Relaxed surfaces of Nb5Ga3 (I4/mcm)

Miller indices refer to the conventional cell with roughly a = 10.2 Å, c = 5.0 Å. A slab's termination, or an adsorbate's site, needn't be the most stable one. Unless it was free, the lattice is the bulk crystal's, which may come from another functional.

A (101) slab (18 Ga and 30 Nb atoms), relaxed in PBEsol:
48
Lattice="7.6658 0 0 0.8203 7.6218 0 0 0 27.608" pbc="T T F"
Nb 1.418 4.418 7.825
Ga 5.843 0.777 7.95
Ga 2.002 1.792 7.909
Nb 4.401 3.044 8.245
Nb 6.495 5.751 8.227
Ga 3.69 5.632 8.444
Nb 1.354 7.106 8.47
Nb 7.298 2.772 9.043
Nb 3.645 0.307 9.533
Nb 2.645 3.373 10.228
Ga 8.132 5.022 10.264
Ga 1.242 1.143 10.417
Nb 5.473 4.903 10.358
Nb 7.273 7.544 10.586
Ga 5.069 2.225 10.836
Nb 2.674 6.23 11.124
Nb 7.479 2.858 11.956
Ga 5.063 6.831 12.26
Nb 2.858 1.514 12.568
Ga 0.417 0.329 12.658
Nb 4.675 4.176 12.683
Nb 7.471 5.679 12.882
Ga 2.003 4.08 12.993
Nb 5.626 1.205 13.482
Nb 2.86 6.416 14.127
Ga 6.484 3.542 14.615
Nb 1.015 1.943 14.726
Nb 3.811 3.445 14.925
Nb 5.628 6.108 15.04
Ga 8.069 7.293 14.95
Ga 3.423 0.79 15.348
Nb 1.007 4.764 15.652
Nb 5.812 1.392 16.484
Ga 3.417 5.396 16.772
Nb 1.213 0.078 17.022
Nb 3.014 2.719 17.25
Ga 7.244 6.479 17.191
Ga 0.354 2.6 17.345
Nb 5.841 4.249 17.38
Nb 4.841 7.314 18.076
Nb 1.188 4.849 18.565
Nb 7.133 0.516 19.138
Ga 4.796 1.99 19.164
Nb 1.992 1.871 19.381
Nb 4.085 4.578 19.364
Ga 6.484 5.829 19.699
Ga 2.643 6.845 19.658
Nb 7.068 3.203 19.783

A (001) slab (30 Ga and 50 Nb atoms), relaxed in PBEsol with the first 32 atoms held:
80
Lattice="10.2446 0 0 0 10.2446 0 0 0 26.0646" pbc="T T F"
Nb 7.981 0.78 11.152
Ga 3.428 1.694 11.152
Nb 0.78 2.264 11.152
Nb 5.902 2.859 11.152
Ga 8.551 3.428 11.152
Nb 2.859 4.343 11.152
Nb 7.386 5.902 11.152
Ga 1.694 6.816 11.152
Nb 4.343 7.386 11.152
Nb 9.465 7.981 11.152
Ga 6.816 8.551 11.152
Nb 2.264 9.465 11.152
Ga 0 0 12.405
Nb 5.122 0 12.405
Nb 0 5.122 12.405
Ga 5.122 5.122 12.405
Nb 2.264 0.78 13.659
Ga 6.816 1.694 13.659
Nb 9.465 2.264 13.659
Nb 4.343 2.859 13.659
Ga 1.694 3.428 13.659
Nb 7.386 4.343 13.659
Nb 2.859 5.902 13.659
Ga 8.551 6.816 13.659
Nb 5.902 7.386 13.659
Nb 0.78 7.981 13.659
Ga 3.428 8.551 13.659
Nb 7.981 9.465 13.659
Ga 0 0 14.913
Nb 5.122 0 14.913
Nb 0 5.122 14.913
Ga 5.122 5.122 14.913
Ga 0 0 7.369
Nb 5.122 0 7.45
Nb 0 5.122 7.45
Ga 5.122 5.122 7.369
Ga 6.866 1.744 8.619
Ga 1.744 3.379 8.619
Ga 8.501 6.866 8.619
Ga 3.379 8.501 8.619
Nb 2.334 0.742 8.721
Nb 9.502 2.334 8.721
Nb 4.38 2.788 8.721
Nb 7.456 4.38 8.721
Nb 2.788 5.865 8.721
Nb 5.865 7.456 8.721
Nb 0.742 7.911 8.721
Nb 7.911 9.502 8.721
Nb 5.122 0 9.834
Nb 0 5.122 9.834
Ga 0 0 9.879
Ga 5.122 5.122 9.879
Ga 3.418 1.704 16.08
Ga 8.54 3.418 16.08
Ga 1.704 6.827 16.08
Ga 6.827 8.54 16.08
Nb 8.024 0.736 16.177
Nb 0.736 2.221 16.177
Nb 5.858 2.901 16.177
Nb 2.901 4.386 16.177
Nb 7.343 5.858 16.177
Nb 4.386 7.343 16.177
Nb 9.509 8.024 16.177
Nb 2.221 9.509 16.177
Nb 5.122 0 17.492
Nb 0 5.122 17.492
Ga 0 0 17.636
Ga 5.122 5.122 17.636
Nb 2.375 0.771 18.442
Nb 9.474 2.375 18.442
Nb 4.352 2.748 18.442
Nb 7.497 4.352 18.442
Nb 2.748 5.893 18.442
Nb 5.893 7.497 18.442
Nb 0.771 7.87 18.442
Nb 7.87 9.474 18.442
Ga 6.828 1.705 18.674
Ga 1.705 3.417 18.674
Ga 8.539 6.828 18.674
Ga 3.417 8.539 18.674

A (112) slab (30 Ga and 50 Nb atoms), relaxed in PBEsol:
80
Lattice="7.6658 0 0 0 14.4881 0 0 0 26.6286" pbc="T T F"
Nb 6.1 3.622 7.566
Ga 2.686 10.866 8
Nb 2.616 2.231 8.099
Nb 2.616 5.014 8.099
Ga 1.109 7.281 8.323
Ga 1.109 14.451 8.323
Nb 3.629 8.247 8.401
Nb 3.629 13.485 8.401
Ga 5.129 1.24 8.454
Ga 5.129 6.004 8.454
Nb 6.33 8.314 9.278
Ga 7.355 10.866 9.278
Nb 6.33 13.418 9.278
Nb 7.521 2.158 9.371
Nb 7.521 5.086 9.371
Nb 4.683 3.622 9.673
Nb 4.744 10.866 9.662
Nb 1.814 9.336 10.062
Nb 1.814 12.396 10.062
Ga 1.924 3.622 10.334
Nb 2.872 1.044 10.399
Nb 2.872 6.2 10.399
Ga 0.446 0.034 10.924
Ga 0.446 7.21 10.924
Ga 4.208 8.491 11.044
Ga 4.208 13.241 11.044
Nb 5.652 1.052 11.42
Nb 5.652 6.193 11.42
Ga 6.555 3.622 11.705
Nb 6.661 9.37 11.769
Nb 6.661 12.362 11.769
Nb 3.836 10.866 12.149
Nb 3.899 3.622 12.16
Nb 0.994 2.139 12.535
Nb 0.994 5.105 12.535
Ga 1.138 10.866 12.501
Nb 2.026 8.3 12.832
Nb 2.026 13.432 12.832
Ga 3.423 1.212 13.314
Ga 3.423 6.032 13.314
Ga 7.256 7.258 13.314
Ga 7.256 14.474 13.314
Nb 4.82 8.3 13.797
Nb 4.82 13.432 13.797
Nb 5.852 2.139 14.094
Nb 5.852 5.105 14.094
Ga 5.707 10.866 14.128
Nb 2.946 3.622 14.469
Nb 3.009 10.866 14.48
Ga 0.291 3.622 14.924
Nb 0.185 9.37 14.86
Nb 0.185 12.362 14.86
Nb 1.193 1.052 15.209
Nb 1.193 6.193 15.209
Ga 2.638 8.491 15.585
Ga 2.638 13.241 15.585
Ga 6.399 0.034 15.705
Ga 6.399 7.21 15.705
Nb 3.974 1.044 16.229
Nb 3.974 6.2 16.229
Ga 4.921 3.622 16.294
Nb 5.032 9.336 16.567
Nb 5.032 12.396 16.567
Nb 2.163 3.622 16.955
Nb 2.101 10.866 16.966
Nb 6.991 2.158 17.258
Nb 6.991 5.086 17.258
Nb 0.515 8.314 17.351
Ga 7.156 10.866 17.351
Nb 0.515 13.418 17.351
Ga 1.717 1.24 18.174
Ga 1.717 6.004 18.174
Nb 3.217 8.247 18.227
Nb 3.217 13.485 18.227
Ga 5.737 7.281 18.305
Ga 5.737 14.451 18.305
Nb 4.229 2.231 18.53
Nb 4.229 5.014 18.53
Ga 4.159 10.866 18.629
Nb 0.746 3.622 19.062

A (211) slab (24 Ga and 40 Nb atoms), relaxed in PBEsol:
64
Lattice="7.6658 0 0 -2.461 10.1497 0 0 0 27.8454" pbc="T T F"
Nb 5.464 4.159 7.702
Ga -0.195 5.992 7.832
Nb 4.981 7.092 7.839
Nb -0.084 8.765 7.776
Nb 4.476 0.736 8.078
Ga 1.797 1.267 8.275
Ga 2.555 8.409 8.685
Ga 3.308 5.266 8.848
Nb 5.027 9.64 8.892
Nb 0.938 3.866 9.051
Ga 6.489 2.192 9.258
Nb 3.807 2.565 9.569
Ga -1.163 7.569 9.846
Nb 5.862 5.004 10.057
Nb 1.226 6.534 10.161
Nb 0.404 9.727 10.223
Nb 3.98 7.29 10.75
Nb 5.662 0.214 10.944
Nb 0.923 1.801 10.955
Nb 3.008 4.218 11.345
Ga -1.999 9.311 11.441
Ga 0.321 4.524 11.729
Ga 3.411 1.67 12.142
Nb 5.852 2.908 12.132
Ga 1.772 8.466 12.243
Nb -0.634 7.197 12.408
Ga 4.877 5.593 12.732
Ga 7.243 0.819 13.091
Nb 2.202 5.915 13.07
Nb 4.201 8.377 13.499
Nb -0.424 9.922 13.531
Nb 1.24 2.876 13.689
Nb 4.785 0.444 14.157
Nb 3.988 3.547 14.314
Nb -0.637 5.093 14.347
Ga 6.448 2.5 14.755
Nb 1.362 7.555 14.776
Ga -1.313 7.877 15.114
Nb 4.198 6.273 15.437
Ga 1.793 5.004 15.603
Nb 0.173 0.412 15.713
Ga 2.614 1.65 15.703
Ga 3.243 8.946 16.116
Ga 5.563 4.159 16.404
Nb 0.556 9.251 16.501
Nb 5.102 1.518 16.89
Nb 0.364 3.105 16.901
Nb -0.416 6.179 17.095
Nb 3.161 3.743 17.622
Nb 2.338 6.935 17.684
Nb 5.368 8.465 17.788
Ga 4.727 5.9 18
Nb 2.218 0.754 18.276
Ga 7.202 1.127 18.587
Nb 2.626 9.603 18.794
Nb 6.203 3.829 18.954
Ga 0.256 8.203 18.998
Ga 1.009 5.06 19.16
Ga 4.229 2.053 19.571
Nb 1.55 2.584 19.768
Nb -1.416 6.377 20.007
Ga 3.76 7.478 20.013
Nb 3.648 4.704 20.069
Nb -1.9 9.31 20.144

A (411) slab (30 Ga and 50 Nb atoms), relaxed in PBEsol:
80
Lattice="10.4438 0 0 1.4119 11.3187 0 0 0 25.0559" pbc="T T F"
Ga 7.817 6.538 7.427
Nb 3.01 8.296 7.624
Ga 10.853 9.034 7.622
Nb 7.086 0.607 7.672
Ga 9.479 1.719 8.047
Nb 5.307 5.341 8.047
Ga 2.618 1.649 8.066
Nb 0.735 3.821 8.247
Nb 7.759 3.997 8.215
Ga 5.785 7.996 8.225
Nb 5.771 10.77 8.152
Nb 2.388 10.814 8.289
Ga 2.47 5.874 8.389
Nb 8.202 9.215 8.469
Nb 5.384 2.219 8.649
Nb 10.155 6.503 8.742
Nb 3.457 3.627 9.68
Ga 4.138 9.312 9.746
Nb 10.323 10.837 9.7
Nb 1.702 8.158 10.029
Ga 6.112 0.123 10.065
Nb 7.486 6.55 10.138
Nb 0.697 1.995 10.205
Ga 9.421 4.395 10.294
Nb 4.366 6.659 10.291
Nb 7.891 2.151 10.386
Ga 5.965 4.279 10.366
Nb 3.335 0.507 10.501
Ga 9.375 8.498 10.691
Nb 1.587 5.007 10.814
Nb 6.507 9.091 10.892
Ga 2.331 10.65 10.906
Nb 5.282 2.149 11.841
Ga 9.567 0.702 11.999
Nb 10.245 6.341 11.984
Ga 2.489 2.828 12.11
Nb 8.584 10.732 12.383
Nb 7.58 4.63 12.467
Ga 2.372 6.997 12.492
Nb 3.977 9.164 12.464
Nb 4.266 4.827 12.592
Ga 5.871 6.994 12.564
Nb 11.106 9.362 12.589
Nb 10.102 3.259 12.673
Ga 5.754 11.164 12.946
Ga 7.708 1.971 13.057
Nb 8.441 7.651 13.072
Nb 1.549 0.524 13.215
Ga 5.912 3.342 14.15
Nb 1.736 4.901 14.164
Nb 6.656 8.985 14.242
Ga 9.312 5.493 14.365
Nb 3.496 2.166 14.554
Nb 9.384 0.522 14.67
Ga 2.278 9.712 14.69
Nb 3.877 7.333 14.765
Ga 9.266 9.596 14.761
Nb 6.134 0.678 14.851
Nb 11.2 7.442 14.918
Ga 0.719 2.55 14.991
Nb 6.541 5.834 15.027
Ga 4.105 4.679 15.31
Nb 8.364 3.155 15.356
Nb 4.785 10.365 15.376
Nb 8.532 7.488 16.314
Nb 1.447 0.454 16.407
Nb 10.485 4.776 16.587
Ga 5.773 8.118 16.666
Nb 5.855 3.177 16.767
Ga 2.458 5.995 16.831
Nb 10.928 9.995 16.84
Nb 7.508 10.171 16.809
Nb 2.472 3.221 16.904
Ga 4.213 1.024 16.99
Ga 7.796 0.954 17.009
Nb 2.936 8.65 17.009
Nb 10.189 2.066 17.384
Ga 7.833 4.957 17.434
Nb 5.233 5.696 17.432
Ga 10.869 7.454 17.629

A (111) slab (30 Ga and 50 Nb atoms), relaxed in PBEsol:
80
Lattice="11.4064 0 0 -2.2053 11.1912 0 0 0 25.0888" pbc="T T F"
Ga 8.177 0.886 7.557
Ga 4.121 1.265 8.106
Ga -1.659 10.832 8.142
Ga 5.101 5.07 8.167
Nb 7.653 6.053 8.33
Nb 9.462 8.116 8.312
Nb 10.487 2.057 8.421
Nb 4.038 10.496 8.392
Nb -0.539 5.14 8.51
Nb 2.446 6.078 8.468
Nb 6.373 2.615 8.687
Ga 1.523 3.441 8.697
Nb 0.913 10.039 8.773
Nb 5.381 7.716 8.909
Nb 7.229 10.011 8.86
Ga 8.672 3.791 9.48
Ga 0.401 7.519 9.503
Nb 2.045 1.048 9.995
Nb 3.946 3.361 9.958
Nb 8.294 1.213 10.307
Nb 2.859 8.389 10.265
Nb 5.239 0.392 10.402
Ga 7.618 7.848 10.376
Ga 10.869 0.428 10.46
Ga 4.089 5.978 10.488
Nb 9.749 6.062 10.499
Nb 6.633 5.331 10.678
Nb -1.509 9.293 10.655
Nb -0.468 3.125 10.836
Nb 1.451 5.427 10.839
Ga 5.088 9.906 10.769
Ga 6.136 2.756 11.488
Ga 0.894 10.239 11.529
Ga 1.942 3.079 12.151
Nb 5.479 7.625 12.158
Nb 7.366 9.939 12.182
Nb 4.03 1.388 12.427
Nb 8.488 3.794 12.361
Nb 0.348 7.736 12.385
Ga 9.786 1.413 12.549
Ga 2.913 6.902 12.54
Nb 0.944 0.579 12.703
Nb 4.211 4.521 12.728
Nb 8.669 6.927 12.662
Nb 7.22 0.69 12.931
Ga -0.649 5.236 12.938
Nb 3.128 9.567 12.907
Ga 6.563 5.559 13.601
Ga -1.806 9.267 13.56
Nb -0.158 2.888 14.25
Nb 1.761 5.19 14.253
Ga 5.406 9.601 14.32
Nb 6.066 2.984 14.41
Nb 0.597 10.213 14.434
Nb 2.95 2.254 14.59
Ga 8.61 2.337 14.601
Ga 1.83 7.887 14.629
Ga 5.081 0.467 14.713
Nb 7.461 7.923 14.686
Nb 4.405 7.103 14.781
Nb 7.635 11.118 14.824
Nb 8.753 4.954 15.131
Nb -0.752 7.267 15.094
Ga 0.891 0.797 15.586
Ga 4.027 4.524 15.609
Nb 7.318 0.6 16.18
Nb 3.265 9.496 16.229
Nb -1.826 9.467 16.316
Ga -0.231 4.874 16.392
Nb 6.326 5.7 16.402
Nb 10.253 2.237 16.621
Nb 1.832 3.175 16.579
Nb 2.212 6.258 16.668
Nb 6.456 9.01 16.697
Nb 3.237 0.199 16.777
Nb 5.046 2.262 16.758
Ga 7.598 3.245 16.922
Ga 0.747 8.674 16.947
Ga 8.579 7.051 16.983
Ga 4.522 7.429 17.532

A (321) slab (30 Ga and 50 Nb atoms), relaxed in PBEsol:
80
Lattice="7.6658 0 0 3.5642 13.8876 0 0 0 26.2847" pbc="T T F"
Ga 3.418 4.412 7.463
Ga 6.438 6.57 7.484
Nb 8.072 13.666 7.64
Ga 1.825 0.316 7.732
Nb 6.097 11.496 7.871
Nb 1.086 3.107 8.047
Nb 8.045 8.739 8.007
Nb 8.902 5.896 8.318
Ga 6.479 1.552 8.411
Ga 5.496 8.832 8.484
Nb 3.025 9.738 8.456
Nb 3.804 1.888 8.733
Nb 5.886 4.27 8.698
Nb 3.358 12.715 8.731
Ga 8.614 11.43 8.829
Nb 3.905 6.682 8.866
Ga 9.462 8.123 10.049
Nb 6.41 12.982 10.023
Nb 3.009 3.9 10.082
Ga 4.803 10.826 10.06
Nb 0.936 1.484 10.189
Nb 6.983 7.038 10.186
Ga 7.991 4.332 10.373
Nb 9.25 13.807 10.534
Nb 7.231 9.857 10.615
Nb 5.854 2.837 11.08
Ga 4.901 5.556 11.106
Nb 4.263 8.405 11.066
Nb 10.002 10.759 11.158
Ga 4.021 12.898 11.286
Ga 3.421 1.602 11.405
Nb 2.231 5.922 11.402
Ga 7.796 12.272 12.215
Ga 7.252 1.012 12.514
Nb 9.035 7.908 12.627
Nb 1.236 3.159 12.656
Nb 5.383 11.041 12.676
Nb 7.036 5.472 12.779
Ga 6.362 8.3 12.76
Nb 3.978 3.964 13.102
Nb 2.047 0.079 13.183
Ga 3.228 9.631 13.525
Nb 10.219 12.459 13.505
Nb 4.789 0.885 13.629
Nb 4.207 6.89 13.608
Nb 8.22 10.023 13.657
Ga 6.439 3.032 13.77
Ga 1.793 5.659 14.069
Ga 2.605 2.441 14.88
Nb 7.358 12.009 14.882
Ga 5.569 5.033 14.999
Nb 7.253 7.172 15.126
Nb 7.837 1.207 15.204
Nb 5.326 9.526 15.219
Ga 4.688 12.375 15.178
Nb 2.358 8.074 15.669
Nb 8.005 4.124 15.751
Ga 9.264 13.599 15.912
Nb 5.089 2.56 16.096
Nb 10.272 10.893 16.099
Nb 3.016 0.143 16.203
Ga 4.786 7.105 16.224
Ga 7.793 9.808 16.235
Nb 3.179 4.949 16.261
Nb 5.684 11.249 17.418
Ga 8.641 6.501 17.455
Nb 2.221 2.155 17.551
Nb 6.232 5.217 17.553
Nb 3.704 13.661 17.587
Nb 6.564 8.193 17.828
Ga 4.094 9.099 17.801
Ga 7.212 2.492 17.874
Nb 8.353 12.035 17.967
Nb 4.939 0.936 18.238
Nb 9.21 9.192 18.278
Nb 3.492 6.435 18.413
Ga 4.2 3.728 18.553
Nb 1.518 4.265 18.645
Ga 3.151 11.362 18.801
Ga 6.172 13.519 18.822

A (301) slab (24 Ga and 40 Nb atoms), relaxed in PBEsol:
64
Lattice="10.2446 0 0 5.1223 9.1014 0 0 0 26.0928" pbc="T T F"
Ga 3.462 5.263 7.583
Ga 10.129 8.826 7.938
Nb 11.121 4.624 8.212
Nb 15.057 8.553 8.182
Nb 7.528 1.188 8.325
Nb 12.392 7.574 8.341
Nb 5.95 4.533 8.551
Ga 8.532 3.796 8.715
Ga 6.913 7.079 8.858
Ga 5.062 1.953 9.191
Nb 9.582 6.5 9.235
Nb 10.271 1.701 9.445
Nb 2.779 0.437 9.491
Nb 2.796 3.424 9.584
Nb 4.407 6.322 9.877
Ga 11.982 5.936 10.399
Ga 13.679 8.993 10.398
Nb 10.985 8.702 10.599
Nb 7.356 2.392 10.813
Ga 5.082 3.885 10.937
Nb 10.219 3.903 10.864
Nb 7.355 5.359 10.928
Nb 5.921 8.361 11.197
Ga 1.677 1.993 11.611
Ga 8.549 7.938 11.553
Nb 4.343 1.566 12.003
Nb 2.863 4.5 12.351
Ga 5.149 5.973 12.38
Nb 10.226 5.994 12.404
Nb 13.069 7.436 12.462
Nb 9.468 1.341 12.606
Ga 8.541 3.998 13.027
Ga 6.826 0.958 13.066
Nb 5.899 3.615 13.487
Nb 7.421 6.621 13.631
Nb 2.259 0.456 13.742
Ga 5.095 8.084 13.713
Nb 10.264 8.063 13.689
Nb 11.024 3.39 14.09
Ga 3.445 2.963 14.482
Ga 11.94 6.119 14.54
Nb 4.324 5.696 14.896
Nb 5.148 1.053 15.229
Ga 10.285 1.071 15.156
Nb 13.135 8.698 15.165
Nb 8.011 2.564 15.279
Nb 9.504 5.355 15.494
Ga 6.81 5.064 15.695
Ga 8.508 8.121 15.694
Nb 5.837 7.735 16.216
Nb 2.326 1.531 16.509
Nb 5.096 3.255 16.648
Nb 12.588 4.519 16.601
Ga 10.305 3.003 16.901
Nb 10.907 7.557 16.858
Ga 13.576 6.978 17.235
Ga 6.834 1.159 17.377
Nb 9.417 0.423 17.542
Nb 7.839 3.768 17.767
Nb 8.098 6.483 17.752
Nb 4.246 0.332 17.881
Nb 5.433 5.504 17.911
Ga 10.36 5.231 18.155
Ga 6.783 8.794 18.51

A (210) slab (30 Ga and 50 Nb atoms), relaxed in PBEsol:
80
Lattice="5.0154 0 0 0 22.9077 0 0 0 25.4583" pbc="T T F"
Ga 0 18.392 7.419
Nb 2.508 9.933 7.681
Nb 2.508 12.841 7.811
Ga 0 0.668 8.003
Ga 1.286 4.689 8.024
Ga 3.73 4.689 8.024
Ga 0 8.385 7.966
Nb 2.508 2.196 8.105
Nb 0 20.909 8.224
Nb 1.272 16.135 8.255
Nb 3.743 16.135 8.255
Nb 2.508 7.175 8.484
Nb 0 11.072 8.494
Ga 0 13.791 8.695
Nb 2.508 18.986 8.675
Nb 2.508 22.284 8.867
Nb 0 2.918 9.632
Nb 0 6.292 9.761
Ga 2.508 11.423 9.893
Nb 0 18.184 10.139
Nb 2.508 14.096 10.256
Nb 1.252 9.132 10.389
Nb 3.763 9.132 10.389
Ga 2.508 1.457 10.529
Nb 2.508 4.179 10.53
Ga 2.508 16.875 10.45
Ga 1.261 20.574 10.509
Ga 3.755 20.574 10.509
Nb 0 0.042 10.746
Nb 0 12.137 10.966
Nb 0 15.483 11.014
Ga 2.508 6.846 11.131
Ga 0 4.549 11.901
Nb 2.508 18.921 12.198
Nb 2.508 22.282 12.211
Nb 2.508 11.363 12.49
Nb 0 7.174 12.577
Nb 1.263 2.291 12.729
Nb 3.752 2.291 12.729
Ga 0 9.933 12.657
Ga 1.262 13.745 12.729
Ga 3.753 13.745 12.729
Ga 0 17.556 12.802
Nb 0 20.315 12.881
Nb 2.508 16.127 12.968
Nb 2.508 5.207 13.248
Nb 2.508 8.568 13.26
Ga 0 0.033 13.557
Ga 2.508 20.643 14.328
Nb 0 12.006 14.444
Nb 0 15.353 14.493
Nb 0 4.539 14.712
Nb 2.508 0.402 14.928
Ga 2.508 3.124 14.929
Ga 1.261 6.915 14.949
Ga 3.755 6.915 14.949
Ga 2.508 10.615 15.008
Nb 1.252 18.357 15.069
Nb 3.763 18.357 15.069
Nb 2.508 13.393 15.202
Nb 0 9.305 15.32
Ga 2.508 16.066 15.565
Nb 0 21.198 15.697
Nb 0 1.664 15.826
Nb 2.508 5.205 16.591
Nb 2.508 8.504 16.784
Ga 0 13.698 16.764
Nb 0 16.417 16.965
Nb 2.508 20.314 16.975
Nb 0 6.58 17.234
Nb 1.272 11.354 17.203
Nb 3.743 11.354 17.203
Nb 2.508 2.385 17.353
Ga 1.286 22.8 17.434
Ga 3.73 22.8 17.434
Ga 0 3.914 17.455
Ga 0 19.104 17.492
Nb 2.508 14.648 17.647
Nb 2.508 17.556 17.777
Ga 0 9.098 18.039
